Relaxed structures from a DFT study of interstitial H in amorphous In-Ga-Zn oxide (In:Ga:Zn = 4:1:1)

They can include metastable forms and reference structures, such as a clean host or a free molecule. Learned potentials proposed many of the starting structures, and made any amorphous part.

A periodic cell (Ga12HIn48O102Zn12, charge +1), relaxed in r2SCAN:
175
Lattice="13.1748 0 0 0 13.1748 0 0 0 13.1748" pbc="T T T"
In 1.128 4.141 0.077
O 2.002 10.662 0.099
In 8.883 4.834 0.176
O 10.226 3.147 0.344
Ga 1.349 6.972 0.499
Ga 11.468 10.049 0.5
O 1.944 2.191 0.641
In 4.578 4.73 0.562
O 12.824 8.726 0.57
In 5.618 12.45 0.69
O 9.716 9.869 0.778
Zn 9.674 1.237 0.872
O 2.537 5.449 0.954
Zn 0.758 11.988 0.983
O 10.001 6.643 1.057
Ga 6.705 2.268 1.203
O 4.064 8.642 1.244
Ga 3.101 10.186 1.568
O 7.555 8.313 1.675
O 12.371 10.94 1.847
O 7.465 11.928 1.818
In 11.546 2.913 1.934
O 5.485 3.47 1.968
O 11.224 0.902 2.103
O 4.458 11.305 2.07
O 8.345 1.988 2.204
O 0.144 3.853 2.241
O 8.155 4.97 2.216
O 1.459 7.648 2.172
O 5.774 0.841 2.341
O 4.86 6.145 2.252
Ga 0.314 9.175 2.364
In 8.511 10.266 2.479
In 1.331 1.986 2.646
In 5.629 8.157 2.581
O 0.812 13.11 2.62
In 8.842 6.896 2.8
O 1.728 10.353 2.812
In 2.924 6.527 3.112
In 7.979 0.213 3.239
In 11.717 12.422 3.218
In 6.29 4.883 3.277
O 3.183 2.449 3.421
Zn 8.957 3.604 3.42
O 9.654 11.966 3.643
Ga 4.609 1.312 3.67
O 6.485 9.777 3.666
O 9.36 8.759 3.796
O 10.781 3.294 3.909
O 12.643 8.626 3.893
In 5.314 11.446 4.018
O 6.813 6.928 4.127
In 1.694 12.084 4.246
O 3.775 12.881 4.35
O 9.883 6.047 4.415
O 4.032 7.902 4.404
O 0.439 2.354 4.498
In 12.653 4.195 4.543
O 1.921 5.343 4.514
O 7.651 4.095 4.771
O 6.765 12.715 4.779
O 4.829 4.767 4.946
In 11.115 7.581 4.915
O 12.76 11.59 4.927
In 3.077 3.61 5.108
In 7.628 8.716 5.104
O 5.248 2.07 5.234
O 8.819 1.036 5.4
In 0.283 9.573 5.586
O 2.191 10.476 5.619
Zn 9.186 12.145 5.562
O 12.453 5.905 5.729
In 5.279 6.623 5.752
O 1.666 0.272 5.941
Zn 8.662 5.564 5.885
Zn 6.185 3.724 5.985
O 8.151 10.527 6.039
In 10.201 2.37 6.174
In 3.678 9.129 6.219
O 4.817 11.023 6.165
In 6.793 0.981 6.335
Ga 0.623 1.81 6.316
O 11.465 8.972 6.411
O 12.064 3.29 6.517
In 1.36 6.077 6.468
O 1.724 3.456 6.624
O 8.784 7.705 6.595
O 5.868 8.504 6.603
In 3.524 12.739 6.613
O 12.093 0.856 6.676
O 3.447 6.723 6.899
O 0.914 8.046 6.87
O 6.805 5.715 7.043
In 12.369 12.06 7.058
O 9.512 4.27 7.211
O 10.315 11.66 7.161
In 9.621 9.602 7.352
In 6.508 10.849 7.413
O 5.021 0.594 7.647
O 6.649 2.785 7.624
In 11.696 4.878 7.753
O 0.234 10.443 7.842
O 7.45 12.771 7.846
H 3.474 6.619 7.882
In 7.243 7.642 8.099
O 9.831 1.347 8.2
In 12.48 8.378 8.287
O 3.279 9.31 8.344
O 0.86 1.661 8.367
O 0.761 5.492 8.427
O 2.574 12.17 8.366
Zn 4.804 2.406 8.451
In 7.735 4.382 8.561
O 7.765 9.657 8.627
Zn 9.266 12.527 8.559
O 11.381 6.592 8.719
Ga 1.907 10.486 8.689
In 11.91 1.583 8.763
In 1.448 3.566 8.949
O 3.508 3.664 8.872
O 10.62 9.064 9.091
Ga 6.094 0.037 9.263
O 5.644 11.422 9.346
O 12.13 3.558 9.466
O 8.204 6.328 9.48
O 12.463 12.839 9.532
O 3.266 6.682 9.698
O 5.848 7.939 9.736
Ga 4.016 8.345 9.735
In 1.368 13.154 9.691
Ga 9.104 1.745 9.844
O 6.033 4.528 10.079
O 0.345 8.328 10.114
O 5.203 1.434 10.193
O 7.677 0.683 10.328
O 8.461 3.363 10.276
In 10.074 6.777 10.259
In 1.253 6.506 10.381
O 9.625 11.903 10.395
O 1.704 10.959 10.516
In 3.926 4.739 10.599
In 6.435 9.993 10.653
O 10.707 1.524 10.784
In 10.054 9.908 10.836
O 2.004 1.387 11.024
O 1.779 4.578 11.046
In 6.566 6.34 10.984
In 6.544 2.688 11.315
O 8.171 9.122 11.345
O 4.285 9.441 11.259
In 11.252 3.448 11.453
In 11.429 12.741 11.474
O 10.453 5.297 11.734
Zn 3.319 11.21 11.736
Zn 3.864 1.371 11.76
O 10.594 8.047 11.825
In 0.686 9.564 11.82
O 11.853 10.617 11.924
In 8.11 12.629 12.021
O 4.422 3.275 12.152
O 4.75 6.199 12.169
O 2.015 7.826 12.192
O 6.575 11.334 12.264
Ga 0.913 1.39 12.509
O 7.821 6.411 12.512
O 3.981 12.792 12.542
O 12.856 2.792 12.559
Zn 3.969 7.96 12.613
O 0.044 12.991 12.623
O 0.036 5.947 12.892
O 9.893 12.925 12.945
O 6.754 0.982 12.978
Zn 11.491 6.715 13.027
O 7.204 3.596 13.051
In 8.744 8.158 13.108

A periodic cell (Ga12HIn48O102Zn12, charge +1), relaxed in HSE06:
175
Lattice="13.1748 0 0 0 13.1748 0 0 0 13.1748" pbc="T T T"
In 1.212 4.106 0.08
O 2.006 10.651 0.103
O 10.199 3.133 0.245
In 8.877 4.827 0.179
Ga 1.355 6.933 0.494
Ga 11.479 10.062 0.521
O 1.991 2.129 0.616
In 4.625 4.742 0.568
O 12.825 8.739 0.589
In 5.621 12.45 0.685
O 9.731 9.844 0.788
Zn 9.723 1.242 0.919
O 2.592 5.459 0.905
O 10.004 6.63 1.046
Zn 0.756 11.977 0.997
Ga 6.698 2.268 1.218
O 4.071 8.627 1.267
Ga 3.114 10.18 1.563
In 11.696 2.97 1.662
O 7.57 8.293 1.667
O 7.467 11.904 1.826
O 12.363 10.957 1.868
O 5.488 3.48 1.994
O 11.311 0.977 2.092
O 0.314 3.785 2.114
O 4.48 11.288 2.056
O 8.336 1.972 2.209
O 8.127 5.01 2.206
O 1.466 7.631 2.158
O 5.769 0.833 2.335
O 4.879 6.149 2.269
Ga 0.329 9.158 2.365
In 8.511 10.247 2.462
In 1.34 1.975 2.648
In 5.661 8.143 2.575
O 0.845 13.104 2.64
In 8.875 6.892 2.801
O 1.738 10.341 2.8
In 2.961 6.589 3.103
In 7.959 0.201 3.219
In 11.735 12.479 3.205
In 6.307 4.89 3.295
Zn 8.968 3.603 3.367
O 10.841 3.609 3.428
O 3.171 2.411 3.465
Ga 4.606 1.284 3.678
O 6.49 9.757 3.659
O 9.673 12.046 3.65
O 9.343 8.773 3.78
O 12.674 8.616 3.907
In 5.338 11.425 3.999
O 6.813 6.922 4.152
In 1.721 12.055 4.237
O 3.811 12.835 4.336
O 4.058 7.922 4.412
O 0.394 2.364 4.508
O 2.024 5.425 4.533
O 9.86 6.107 4.474
In 12.441 4.085 4.593
O 7.709 4.096 4.777
O 6.794 12.675 4.763
In 11.157 7.572 4.916
O 12.771 11.606 4.926
O 4.856 4.745 4.966
In 3.054 3.663 5.068
In 7.628 8.713 5.1
O 5.296 2.03 5.213
O 8.744 1.084 5.46
In 0.276 9.589 5.598
O 2.195 10.446 5.608
Zn 9.159 12.158 5.56
O 12.466 5.84 5.722
In 5.261 6.621 5.758
O 1.766 0.271 5.882
Zn 8.604 5.64 5.926
Zn 6.214 3.686 5.955
O 8.147 10.515 6.042
In 3.704 9.139 6.221
O 4.837 11.02 6.17
In 6.734 0.923 6.334
Ga 0.706 1.737 6.289
In 1.339 6.112 6.421
O 11.444 8.974 6.395
In 9.809 2.49 6.458
O 11.71 3.29 6.462
O 1.72 3.402 6.592
O 8.742 7.722 6.615
O 5.854 8.51 6.609
In 3.548 12.7 6.622
O 12.235 0.844 6.752
O 3.423 6.757 6.892
O 0.844 8.04 6.869
In 12.335 12.041 7.042
O 6.744 5.749 7.074
O 10.292 11.68 7.164
O 9.355 4.365 7.336
In 9.611 9.605 7.342
In 6.515 10.83 7.426
O 6.654 2.778 7.612
O 5.009 0.573 7.669
In 11.721 4.881 7.755
O 0.217 10.446 7.832
O 7.437 12.749 7.84
H 3.458 6.654 7.868
In 7.219 7.661 8.109
O 9.823 1.333 8.268
In 12.452 8.384 8.292
O 3.258 9.312 8.341
O 2.537 12.164 8.347
O 0.905 1.69 8.405
O 0.757 5.468 8.376
Zn 4.831 2.393 8.47
In 7.616 4.413 8.619
O 7.772 9.658 8.631
Zn 9.239 12.496 8.607
O 11.355 6.592 8.704
Ga 1.884 10.483 8.69
In 11.937 1.574 8.751
In 1.521 3.582 8.876
O 3.558 3.687 8.869
O 10.632 9.111 9.066
Ga 6.115 0.019 9.285
O 12.069 3.548 9.424
O 5.658 11.408 9.358
O 8.17 6.354 9.498
O 12.478 12.87 9.582
O 3.273 6.702 9.703
Ga 4.014 8.371 9.737
In 1.369 13.164 9.678
O 5.845 7.971 9.752
Ga 9.093 1.729 9.914
O 6.011 4.575 10.12
O 0.335 8.306 10.109
O 5.249 1.437 10.208
O 7.717 0.581 10.32
O 8.359 3.315 10.289
In 1.268 6.509 10.349
In 10.053 6.721 10.252
O 9.66 11.871 10.428
O 1.695 10.937 10.514
In 3.922 4.761 10.61
In 6.441 10.003 10.68
O 10.71 1.523 10.8
In 10.069 9.878 10.837
O 2.014 1.335 11.045
O 1.783 4.591 11.004
In 6.554 6.388 11.005
O 4.284 9.441 11.271
In 6.514 2.714 11.357
In 11.277 3.437 11.427
O 8.176 9.146 11.373
In 11.43 12.73 11.489
O 10.467 5.271 11.709
Zn 3.303 11.208 11.74
Zn 3.862 1.368 11.781
O 10.585 8.011 11.788
In 0.681 9.549 11.821
O 11.86 10.595 11.937
In 8.13 12.618 12.055
O 4.417 3.295 12.155
O 4.765 6.213 12.183
O 1.993 7.818 12.193
O 6.593 11.341 12.28
Ga 0.918 1.363 12.517
O 7.864 6.405 12.477
O 4.009 12.778 12.536
O 12.868 2.794 12.574
Zn 3.948 7.964 12.624
O 0.018 12.991 12.656
O 0.042 5.896 12.933
O 6.759 0.997 12.981
Zn 11.494 6.682 13.002
O 9.9 12.934 12.963
O 7.166 3.625 13.084
In 8.765 8.144 13.106

A periodic cell (Ga12In48O102Zn12), relaxed in r2SCAN:
174
Lattice="13.1748 0 0 0 13.1748 0 0 0 13.1748" pbc="T T T"
In 1.094 4.074 0.106
O 1.958 10.629 0.106
In 8.907 4.775 0.205
O 10.233 3.082 0.42
Ga 1.374 6.901 0.536
Ga 11.413 10.034 0.534
In 4.55 4.679 0.586
O 12.73 8.675 0.621
O 1.946 2.122 0.673
In 5.579 12.409 0.695
O 9.657 9.831 0.781
Zn 9.675 1.188 0.912
O 2.517 5.379 0.96
Zn 0.715 11.932 1.025
O 9.979 6.621 1.069
Ga 6.689 2.24 1.206
O 4.041 8.615 1.196
O 7.493 8.204 1.631
Ga 3.068 10.136 1.565
O 7.462 11.918 1.757
O 12.313 10.912 1.882
In 11.524 2.876 2.042
O 5.472 3.422 1.985
O 4.425 11.255 2.084
O 11.186 0.868 2.184
O 8.316 1.955 2.221
O 0.141 3.802 2.238
O 8.139 4.932 2.217
O 1.423 7.584 2.205
O 4.824 6.088 2.251
O 5.745 0.795 2.351
Ga 0.274 9.109 2.394
In 8.462 10.243 2.479
In 5.579 8.128 2.571
O 0.781 13.072 2.649
In 1.304 1.944 2.674
In 8.812 6.863 2.812
O 1.679 10.316 2.792
In 7.912 0.175 3.231
In 2.911 6.506 3.176
In 6.262 4.858 3.285
In 11.664 12.373 3.271
O 3.154 2.408 3.449
Zn 8.928 3.562 3.442
O 6.515 9.77 3.614
O 9.589 11.929 3.649
Ga 4.582 1.268 3.686
O 9.321 8.729 3.775
O 12.62 8.586 3.935
O 10.758 3.291 3.995
In 5.266 11.375 4.045
O 6.793 6.886 4.126
O 4.081 7.971 4.232
In 1.656 12.03 4.264
O 9.862 6.013 4.42
O 3.747 12.835 4.358
O 0.405 2.34 4.529
O 1.849 5.32 4.551
In 12.67 4.197 4.662
O 7.617 4.063 4.773
O 6.728 12.662 4.787
O 4.777 4.739 4.935
In 11.088 7.535 4.955
O 12.714 11.567 4.962
In 3.021 3.596 5.117
In 7.597 8.683 5.095
O 5.247 2.034 5.229
O 8.776 1.034 5.406
O 2.139 10.42 5.612
Zn 9.113 12.142 5.567
In 5.205 6.616 5.748
In 0.216 9.553 5.651
O 12.445 5.914 5.82
O 1.653 0.238 5.943
Zn 8.619 5.548 5.887
Zn 6.138 3.709 5.986
O 8.107 10.499 6.036
In 10.158 2.384 6.188
In 3.595 9.041 6.231
O 4.76 10.958 6.168
In 6.761 0.949 6.34
Ga 0.615 1.76 6.343
O 11.407 8.948 6.418
O 12.022 3.29 6.604
In 1.452 6.146 6.576
O 8.769 7.672 6.584
O 5.895 8.502 6.57
In 3.494 12.684 6.628
O 12.075 0.84 6.679
O 1.702 3.399 6.653
O 3.4 6.957 6.705
O 6.749 5.674 7.01
O 0.802 8.051 6.978
O 10.247 11.68 7.144
In 12.298 12.042 7.108
O 9.461 4.253 7.215
In 9.58 9.596 7.341
In 6.465 10.788 7.413
O 4.988 0.556 7.649
O 6.592 2.75 7.625
In 11.681 4.925 7.811
O 0.204 10.451 7.855
O 7.415 12.73 7.85
In 7.206 7.606 8.07
O 9.795 1.328 8.211
O 0.828 1.627 8.395
In 12.399 8.347 8.366
O 3.241 9.311 8.375
O 2.548 12.149 8.391
Zn 4.753 2.361 8.462
In 7.678 4.337 8.54
O 0.7 5.483 8.47
O 7.741 9.611 8.637
Zn 9.225 12.486 8.594
Ga 1.867 10.464 8.71
In 11.873 1.582 8.753
O 11.212 6.6 8.834
O 3.451 3.602 8.908
In 1.392 3.545 8.974
O 10.701 9.33 9.038
O 5.612 11.386 9.337
Ga 6.069 13.173 9.264
O 8.128 6.264 9.423
O 12.113 3.535 9.505
O 12.408 12.824 9.535
O 5.799 7.879 9.708
Ga 3.957 8.251 9.682
In 1.319 13.118 9.704
Ga 9.072 1.729 9.854
O 3.193 6.633 9.912
O 5.979 4.47 10.086
O 5.176 1.391 10.2
O 0.283 8.277 10.183
O 7.65 0.66 10.339
O 8.432 3.352 10.275
In 9.904 6.556 10.432
O 9.569 11.863 10.434
In 1.179 6.456 10.486
O 1.646 10.937 10.534
In 3.877 4.695 10.62
In 6.371 9.947 10.652
O 10.666 1.478 10.8
In 10.002 9.841 10.837
In 6.517 6.293 10.966
O 1.986 1.317 11.053
O 1.724 4.5 11.08
O 4.248 9.395 11.223
In 6.515 2.66 11.324
O 8.108 9.084 11.361
In 11.277 3.35 11.5
In 11.391 12.688 11.48
Zn 3.285 11.152 11.732
Zn 3.848 1.318 11.764
O 10.553 7.989 11.805
O 10.539 5.189 11.852
In 0.638 9.535 11.851
O 11.802 10.571 11.954
In 8.082 12.595 12.042
O 4.397 3.233 12.17
O 4.8 6.169 12.233
O 8.071 6.326 12.227
O 6.527 11.316 12.245
O 1.976 7.82 12.255
Ga 0.919 1.303 12.552
O 12.861 2.696 12.594
Zn 3.948 7.925 12.57
O 3.942 12.738 12.553
O 0.004 12.927 12.65
O 0.04 5.92 12.897
O 6.71 0.967 12.978
O 9.87 12.89 12.969
O 7.195 3.583 13.058
Zn 11.516 6.756 13.087
In 8.713 8.109 13.108

A periodic cell (Ga12HIn48O102Zn12, charge -1), relaxed in r2SCAN:
175
Lattice="13.1748 0 0 0 13.1748 0 0 0 13.1748" pbc="T T T"
In 1.089 4.054 0.009
O 1.958 10.636 0.115
In 8.934 4.817 0.232
O 10.197 3.065 0.41
Ga 11.402 10.073 0.513
Ga 1.491 6.867 0.59
O 1.924 2.116 0.658
In 4.528 4.777 0.676
O 12.67 8.683 0.652
In 5.583 12.496 0.671
O 2.51 5.306 0.831
O 9.649 9.844 0.792
Zn 9.613 1.171 0.92
O 4.114 8.665 1.024
O 10.011 6.641 1.058
Zn 0.747 11.912 1.083
Ga 6.701 2.338 1.222
O 7.494 8.115 1.61
Ga 3.11 10.091 1.59
O 7.534 12.014 1.685
O 12.284 10.931 1.889
In 11.494 2.833 2.008
O 5.516 3.553 2.024
O 4.441 11.307 2.025
O 11.099 0.854 2.239
O 8.319 2.023 2.246
O 8.119 4.993 2.244
O 1.523 7.709 2.188
O 5.747 0.876 2.303
O 0.095 3.732 2.338
O 4.659 6.211 2.442
Ga 0.262 9.144 2.383
In 5.58 8.233 2.476
In 8.521 10.334 2.495
In 1.357 1.978 2.68
O 1.635 10.426 2.725
O 0.727 13.151 2.695
In 8.854 6.899 2.786
In 7.904 0.224 3.222
In 11.656 12.366 3.299
O 3.22 2.459 3.42
In 6.219 4.994 3.363
Zn 8.934 3.632 3.463
In 2.916 6.94 3.541
O 6.67 9.838 3.53
Ga 4.603 1.273 3.681
O 9.59 11.929 3.652
O 9.36 8.735 3.772
O 4.029 8.863 3.84
O 10.79 3.289 4.008
O 12.689 8.567 3.956
In 5.258 11.32 3.977
O 6.621 6.962 4.237
O 1.625 5.396 4.337
In 1.647 12.054 4.256
O 3.752 12.844 4.329
O 9.867 6.019 4.396
In 12.702 4.281 4.573
O 0.775 2.567 4.713
O 6.742 12.628 4.734
O 7.616 4.129 4.788
In 2.848 3.765 4.971
In 11.074 7.569 4.952
O 12.714 11.564 4.979
O 4.766 4.726 5.056
In 7.591 8.691 5.075
O 5.371 1.956 5.188
O 8.799 1.036 5.389
O 2.132 10.511 5.619
Zn 9.107 12.143 5.557
O 3.213 7.134 5.707
In 0.265 9.547 5.686
O 12.357 5.92 5.845
O 1.658 0.25 5.946
Zn 6.138 3.608 5.938
Zn 8.659 5.556 5.899
In 5.244 6.526 6.028
In 3.715 9.209 5.987
O 8.128 10.492 6.029
O 4.849 11.041 6.144
In 10.203 2.383 6.162
In 6.798 0.889 6.332
Ga 0.503 1.672 6.331
O 11.457 8.964 6.415
In 1.357 6.122 6.517
O 8.822 7.689 6.544
O 12.032 0.778 6.632
O 12.115 3.264 6.591
O 5.913 8.524 6.591
In 3.539 12.725 6.587
O 1.971 4.116 6.782
O 0.824 8.017 7.014
O 6.895 5.694 7.075
O 10.256 11.694 7.124
O 9.523 4.234 7.202
In 12.307 11.983 7.165
In 9.635 9.607 7.314
In 6.517 10.761 7.438
O 6.631 2.748 7.618
O 5.021 0.571 7.656
In 11.66 4.936 7.809
H 4.447 6.615 7.843
O 7.454 12.72 7.845
O 0.301 10.428 7.855
In 7.332 7.623 8.114
O 9.829 1.335 8.196
O 0.88 1.748 8.242
O 3.297 9.171 8.185
O 2.641 12.103 8.349
In 12.42 8.312 8.395
Zn 4.823 2.377 8.491
In 7.72 4.311 8.556
O 0.581 5.604 8.588
O 7.861 9.601 8.628
Zn 9.255 12.485 8.591
In 11.905 1.614 8.731
Ga 2.003 10.391 8.697
O 11.097 6.645 8.785
In 1.428 3.688 8.893
Ga 4.091 7.719 9.008
O 10.818 9.481 9
O 3.458 3.471 9.08
O 5.672 11.376 9.314
Ga 6.097 13.166 9.275
O 12.061 3.546 9.498
O 8.157 6.229 9.455
O 12.487 12.864 9.458
In 1.404 13.109 9.62
O 5.834 7.869 9.718
Ga 9.103 1.71 9.844
O 5.992 4.44 10.105
O 3.172 6.575 10.052
O 5.214 1.376 10.229
O 0.245 8.284 10.231
O 7.686 0.646 10.328
O 8.489 3.339 10.292
O 9.617 11.879 10.422
In 9.923 6.503 10.483
O 1.691 10.948 10.486
In 1.14 6.472 10.593
In 3.871 4.645 10.726
In 6.237 9.944 10.739
O 10.709 1.445 10.774
In 9.973 9.831 10.775
O 1.938 1.302 11.027
In 6.525 6.266 10.985
O 1.679 4.475 11.08
O 4.268 9.556 11.293
In 6.54 2.656 11.364
O 8.068 9.169 11.383
In 11.253 3.325 11.502
In 11.429 12.671 11.46
Zn 3.821 1.373 11.754
O 10.534 8.015 11.79
In 0.687 9.574 11.841
Zn 3.332 11.18 11.798
O 10.604 5.184 11.9
O 11.805 10.57 11.933
In 8.12 12.594 12.05
O 8.13 6.343 12.19
O 6.503 11.423 12.226
O 4.419 3.235 12.255
O 4.834 6.178 12.269
O 1.948 7.823 12.275
Zn 3.94 7.992 12.358
Ga 0.905 1.266 12.551
O 12.818 2.657 12.636
O 3.905 12.827 12.583
O 13.17 12.896 12.691
O 6.782 1.052 12.981
O 0.067 5.947 12.969
O 9.91 12.903 12.957
O 7.212 3.659 13.065
Zn 11.582 6.872 13.133
In 8.706 8.142 13.088

A periodic cell (Ga12HIn48O102Zn12, charge -1), relaxed in HSE06:
175
Lattice="13.1748 0 0 0 13.1748 0 0 0 13.1748" pbc="T T T"
O 1.951 10.632 0.108
In 8.933 4.829 0.235
O 10.227 3.083 0.459
Ga 11.405 10.07 0.524
Ga 1.468 6.845 0.596
O 1.862 2.148 0.69
In 4.52 4.79 0.671
O 12.665 8.679 0.67
In 5.61 12.493 0.668
O 2.507 5.29 0.802
O 9.657 9.827 0.812
Zn 9.643 1.177 0.91
O 9.995 6.644 1.049
O 4.119 8.675 1.022
Zn 0.734 11.912 1.096
Ga 6.7 2.332 1.215
O 7.49 8.107 1.606
Ga 3.119 10.101 1.579
O 7.526 12.004 1.716
O 12.28 10.931 1.899
O 5.53 3.582 2
O 4.458 11.304 2.014
In 11.431 2.835 2.103
O 8.311 2.004 2.247
O 8.118 5.011 2.245
O 1.541 7.709 2.18
O 11.104 0.845 2.266
O 5.732 0.891 2.281
O 4.659 6.227 2.428
Ga 0.277 9.133 2.383
O 0.022 3.683 2.503
In 5.584 8.244 2.466
In 8.526 10.334 2.505
In 1.332 1.988 2.715
O 1.639 10.429 2.706
O 0.744 13.157 2.725
In 8.862 6.909 2.777
In 7.909 0.217 3.22
In 6.212 5.021 3.347
In 11.65 12.35 3.309
O 3.201 2.443 3.439
Zn 8.875 3.618 3.457
In 2.934 6.961 3.537
O 6.673 9.833 3.527
Ga 4.591 1.257 3.673
O 9.588 11.935 3.666
O 9.346 8.737 3.763
O 4.041 8.866 3.83
O 12.703 8.567 3.959
In 5.276 11.319 3.959
O 10.712 3.277 4.071
O 6.607 6.971 4.24
O 1.664 5.428 4.327
In 1.664 12.031 4.251
O 3.77 12.819 4.319
O 9.871 6.051 4.392
In 12.648 4.206 4.643
O 6.742 12.632 4.717
O 0.811 2.573 4.811
O 7.593 4.165 4.784
In 2.851 3.8 4.943
In 11.102 7.56 4.936
O 4.768 4.743 5.034
O 12.715 11.559 4.98
In 7.587 8.687 5.068
O 5.374 1.941 5.17
O 8.772 1.051 5.413
O 2.124 10.477 5.598
Zn 9.085 12.147 5.572
O 3.225 7.164 5.703
In 0.259 9.544 5.691
O 12.367 5.886 5.84
O 1.719 0.204 5.933
Zn 6.12 3.602 5.906
Zn 8.643 5.588 5.895
In 5.241 6.534 6.016
In 3.727 9.215 5.972
O 8.126 10.477 6.021
O 4.86 11.035 6.139
In 10.101 2.44 6.201
In 6.779 0.882 6.319
Ga 0.569 1.58 6.351
O 11.445 8.951 6.401
In 1.357 6.141 6.47
O 8.799 7.689 6.542
O 12.014 3.251 6.625
O 5.909 8.528 6.587
In 3.569 12.696 6.596
O 12.105 0.743 6.68
O 2.074 4.197 6.782
O 0.787 8.003 7.008
O 6.865 5.721 7.091
O 10.246 11.681 7.136
O 9.462 4.264 7.218
In 12.283 11.953 7.161
In 9.627 9.594 7.301
In 6.527 10.743 7.431
O 6.615 2.763 7.592
O 5.026 0.558 7.66
In 11.652 4.929 7.831
H 4.441 6.628 7.828
O 7.452 12.701 7.797
O 0.292 10.431 7.852
In 7.327 7.625 8.112
O 9.845 1.34 8.194
O 0.911 1.786 8.239
O 3.284 9.182 8.176
O 2.62 12.115 8.348
In 12.404 8.302 8.391
Zn 4.851 2.369 8.5
In 7.675 4.332 8.55
O 0.581 5.588 8.571
O 7.869 9.59 8.604
Zn 9.239 12.48 8.609
In 11.917 1.634 8.703
Ga 1.994 10.4 8.693
In 1.497 3.722 8.818
O 11.107 6.63 8.8
Ga 4.112 7.743 8.983
O 10.8 9.447 8.989
O 3.48 3.439 9.123
O 5.708 11.366 9.312
Ga 6.132 13.153 9.258
O 11.983 3.543 9.492
O 8.153 6.238 9.462
O 12.504 12.919 9.502
In 1.405 13.118 9.628
O 5.841 7.889 9.715
Ga 9.102 1.71 9.833
O 3.199 6.593 10.026
O 5.981 4.483 10.112
O 5.285 1.379 10.228
O 0.24 8.284 10.22
O 7.746 0.545 10.257
O 8.393 3.296 10.258
O 9.666 11.851 10.43
In 1.181 6.5 10.521
In 9.916 6.499 10.48
O 1.69 10.938 10.482
In 3.884 4.667 10.724
O 10.669 1.453 10.803
In 9.997 9.818 10.774
In 6.248 9.958 10.761
O 1.7 4.526 11.044
In 6.521 6.297 10.985
O 1.969 1.249 11.062
O 4.292 9.563 11.312
In 6.53 2.703 11.374
O 8.084 9.183 11.38
In 11.249 3.319 11.501
In 11.43 12.678 11.466
Zn 3.862 1.356 11.73
O 10.527 8 11.784
In 0.69 9.569 11.834
Zn 3.329 11.18 11.802
O 10.54 5.149 11.878
O 11.822 10.562 11.948
In 8.137 12.603 12.025
O 4.427 3.247 12.244
O 8.101 6.358 12.208
O 6.548 11.419 12.244
O 4.83 6.178 12.263
O 1.919 7.799 12.27
Zn 3.92 7.996 12.364
O 12.862 2.684 12.54
Ga 0.903 1.266 12.561
O 3.952 12.818 12.577
O 13.148 12.916 12.721
O 6.802 1.056 12.96
O 9.906 12.899 12.953
O 7.249 3.644 13.07
In 1.121 4.061 13.088
O 0.035 5.906 13.053
In 8.698 8.15 13.085
Zn 11.579 6.882 13.151
